Relaxed point defects in Ti3Nb2B6 (Cmmm)

Each is one defect in a periodic cell, named by the atoms that it adds and removes. Nearby atoms may have rearranged, and its site needn't be the most stable one. Unless it was free, the lattice is the bulk crystal's, which may come from another functional.

One interstitial N atom (B54NNb18Ti27), relaxed in PBEsol with the lattice free:
100
Lattice="9.1964 0 0 0 0 9.7274 -4.5982 -11.287 0" pbc="T T T"
Ti -3.063 -8.768 0.012
B -1.526 -5.159 0.002
B 1.535 -5.159 0.009
B 4.597 -5.159 0.002
Ti 1.535 -2.559 0.006
Ti 4.597 -2.541 0.011
Ti 7.67 -2.541 0.011
Ti -0.001 -0.013 0.012
Ti 3.072 -0.013 0.012
Ti 6.134 -0.001 0.005
B -3.063 -10.42 1.623
B 0.005 -10.41 1.623
B 3.066 -10.41 1.623
B -1.528 -9.494 1.623
B 1.535 -9.487 1.623
B 4.599 -9.494 1.623
Nb 1.535 -6.95 1.623
Nb -1.532 -6.947 1.623
Nb 4.602 -6.947 1.623
Nb 0.003 -4.362 1.623
Nb 3.068 -4.362 1.623
Nb 6.134 -4.356 1.623
B 0.002 -1.811 1.623
B 3.068 -1.811 1.623
B 6.134 -1.803 1.623
B 1.535 -0.892 1.623
B 4.603 -0.881 1.623
B 7.665 -0.881 1.623
Ti -3.063 -8.768 3.233
Ti -0.003 -8.748 3.249
Ti 3.074 -8.748 3.249
B 0.004 -6.151 3.249
B 3.067 -6.151 3.249
B 6.134 -6.141 3.249
B -1.526 -5.159 3.243
B 1.535 -5.158 3.236
B 4.597 -5.159 3.243
Ti 1.535 -2.559 3.239
Ti 4.597 -2.541 3.234
Ti 7.67 -2.541 3.234
Ti -0.001 -0.013 3.233
Ti 3.072 -0.013 3.233
Ti 6.134 -0.001 3.24
B -3.063 -10.464 4.811
Nb 6.134 -4.286 4.819
B 0.006 -10.418 4.858
B 3.065 -10.418 4.858
B -1.53 -9.52 4.853
B 1.535 -9.492 4.864
B 4.601 -9.52 4.853
Nb -1.562 -6.924 4.911
Nb 1.535 -6.939 4.871
Nb 4.633 -6.924 4.911
Nb 0.008 -4.345 4.851
Nb 3.063 -4.345 4.851
B 0.002 -1.816 4.856
B 3.069 -1.816 4.856
B 6.134 -1.795 4.861
B 1.535 -0.909 4.853
B 4.601 -0.883 4.854
B 7.666 -0.883 4.854
Ti -3.063 -9.004 6.486
Ti 0.013 -8.766 6.486
Ti 3.058 -8.766 6.486
N 6.134 -7.187 6.486
B 0.004 -6.132 6.486
B 3.067 -6.132 6.486
B 6.134 -5.761 6.486
B 1.535 -5.131 6.486
B -1.488 -4.983 6.486
B 4.559 -4.983 6.486
Ti 1.535 -2.551 6.486
Ti 4.598 -2.522 6.486
Ti 7.669 -2.522 6.486
Ti -0.01 -0.042 6.486
Ti 3.081 -0.042 6.486
Ti 6.134 -0.004 6.486
B 0.006 -10.418 8.114
B 3.065 -10.418 8.114
B -1.53 -9.52 8.119
B 1.535 -9.492 8.108
B 4.601 -9.52 8.119
Nb -1.562 -6.924 8.061
Nb 1.535 -6.939 8.101
Nb 4.633 -6.924 8.061
Nb 0.008 -4.344 8.121
Nb 3.063 -4.345 8.121
B 0.002 -1.816 8.117
B 3.069 -1.816 8.117
B 6.134 -1.795 8.112
B 1.535 -0.909 8.12
B 4.601 -0.883 8.118
B 7.666 -0.883 8.118
B -3.063 -10.464 8.162
Nb 6.134 -4.286 8.154
Ti -0.003 -8.748 9.723
Ti 3.074 -8.748 9.723
B 0.004 -6.151 9.724
B 3.067 -6.151 9.724
B 6.134 -6.141 9.724
